Relaxed surfaces of FeMn2KO6 (C2/m)

Miller indices refer to the conventional cell with roughly a = 5.0 Å, b = 8.7 Å, c = 6.6 Å, beta = 105.0°. A slab's termination, or an adsorbate's site, needn't be the most stable one. Unless it was free, the lattice is the bulk crystal's, which may come from another functional.

A (001) slab (4 Fe, 4 K, 8 Mn and 24 O atoms, net moment 4 μB), relaxed in r2SCAN+U:
40
Lattice="5.0163 0 0 -0.0309 8.7062 0 0 0 28.418" pbc="T T F"
K 4.251 1.329 8.082
O 3.279 0.022 10.03
O 0.865 1.504 10.026
O 3.376 2.8 9.992
O 0.718 4.337 9.982
O 3.359 5.897 9.983
O 0.843 7.218 10.018
Fe 2.484 4.368 10.897
Mn 2.497 1.449 11.033
Mn -0.006 2.916 11.011
Mn 4.987 5.806 10.959
Mn 2.478 7.249 10.982
Fe -0.03 8.696 11.093
O 4.124 1.541 12.021
O 1.632 2.856 11.981
O 4.222 4.35 11.957
O 1.611 5.862 11.95
O 4.117 7.161 11.998
O 1.73 8.697 12.022
K 3.28 3.01 14.196
K 0.842 7.186 14.222
O 2.392 1.499 16.396
O 0.005 3.035 16.42
O 2.49 7.34 16.437
O -0.002 8.655 16.397
O 2.511 4.334 16.468
O 4.916 5.846 16.461
Fe 4.151 1.5 17.325
Mn 1.655 0.04 17.385
Mn 1.644 2.947 17.436
Mn 4.128 7.28 17.407
Mn 4.151 4.39 17.459
Fe 1.638 5.828 17.521
O 0.874 1.468 18.388
O 3.278 2.978 18.399
O 0.763 4.299 18.435
O 3.403 5.859 18.436
O 0.745 7.396 18.426
O 3.257 8.692 18.392
K 4.918 0.161 20.336

A (001) slab (2 Fe, 2 K, 4 Mn and 12 O atoms, net moment 2.4 μB), relaxed in r2SCAN+U with the first 7 atoms held:
20
Lattice="5.0163 0 0 -2.4927 4.3531 0 0 0 26.1959" pbc="T T F"
K 0.83 1.432 11.987
O 0.021 0.037 14.21
O 2.522 1.342 14.209
O -0.089 2.855 14.209
Mn 4.159 1.415 15.201
Fe 1.66 2.863 15.201
Mn -0.839 4.312 15.201
O 3.315 0.059 7.929
O 0.927 1.599 7.916
O -1.596 2.906 7.929
Fe 0.033 0.057 8.789
Mn 2.541 1.514 8.88
Mn 0.051 2.957 8.88
O 1.733 0.059 9.863
O -0.81 1.533 9.863
O 1.676 2.892 9.89
O 3.291 0.027 16.229
O 0.781 1.347 16.226
O -1.612 2.869 16.229
K 2.478 4.274 18.17

A (001) slab (8 Fe, 8 K, 16 Mn and 48 O atoms, net moment 8 μB), relaxed in r2SCAN+U:
80
Lattice="8.7063 0 0 0.0355 10.0325 0 0 0 28.418" pbc="T T F"
K 7.264 2.472 8.001
K 3.002 6.798 8.065
O 4.356 0.774 9.994
O 1.515 0.903 9.991
O 7.178 0.92 10.012
O 8.685 3.272 10.003
O 2.831 3.421 9.998
O 5.905 3.399 10.006
O 4.356 5.807 10.011
O 1.549 5.922 9.998
O 7.19 5.903 9.994
O 0.032 8.291 9.999
O 2.863 8.403 10.013
O 5.877 8.417 10.017
Fe 4.347 2.525 10.943
Mn 2.896 0.029 10.968
Mn 5.789 0.019 10.988
Fe 8.699 0.012 10.954
Mn 1.454 2.529 10.978
Mn 2.914 5.026 11.015
Mn 5.819 5.044 10.989
Fe 8.708 5.041 10.95
Mn 7.275 7.546 10.967
Mn 1.462 7.553 11.017
Mn 7.259 2.525 11.072
Fe 4.375 7.55 11.069
O 2.829 1.655 11.961
O 5.861 1.665 12.003
O 0.018 1.76 11.999
O 1.516 4.169 11.975
O 7.192 4.174 12.004
O 4.372 4.268 11.977
O 2.837 6.662 12.013
O 5.902 6.669 11.993
O 8.728 6.778 11.977
O 1.546 9.196 11.977
O 7.213 9.175 11.966
O 4.385 9.313 11.996
K 1.479 0.809 14.199
K 5.752 3.349 14.219
K 1.386 5.807 14.201
K 5.881 8.384 14.217
O 7.213 2.398 16.419
O 1.371 2.493 16.415
O 2.882 4.878 16.422
O 5.721 4.994 16.441
O 7.245 7.413 16.441
O 1.365 7.522 16.425
O 4.43 7.529 16.405
O 2.894 9.923 16.44
O 0.075 10.017 16.414
O 5.751 10.022 16.443
O 4.402 2.503 16.457
O 0.054 5.016 16.452
Mn 8.678 1.632 17.346
Fe 2.892 6.641 17.348
Mn 5.777 1.629 17.44
Mn 1.442 4.139 17.43
Mn 5.805 6.638 17.401
Mn 1.447 9.146 17.429
Mn 4.353 9.165 17.403
Fe 2.884 1.633 17.475
Mn 4.335 4.129 17.45
Fe 7.239 4.146 17.464
Mn 8.698 6.645 17.45
Fe 7.265 9.149 17.468
O 4.4 0.737 18.42
O 1.327 0.758 18.412
O 7.253 0.886 18.415
O 0.053 3.238 18.406
O 5.716 3.255 18.427
O 2.876 3.383 18.424
O 1.39 5.773 18.401
O 4.403 5.787 18.405
O 7.234 5.9 18.419
O 0.077 8.288 18.424
O 5.718 8.269 18.42
O 2.911 8.383 18.407
K 8.673 1.686 20.417
K 4.265 7.392 20.353
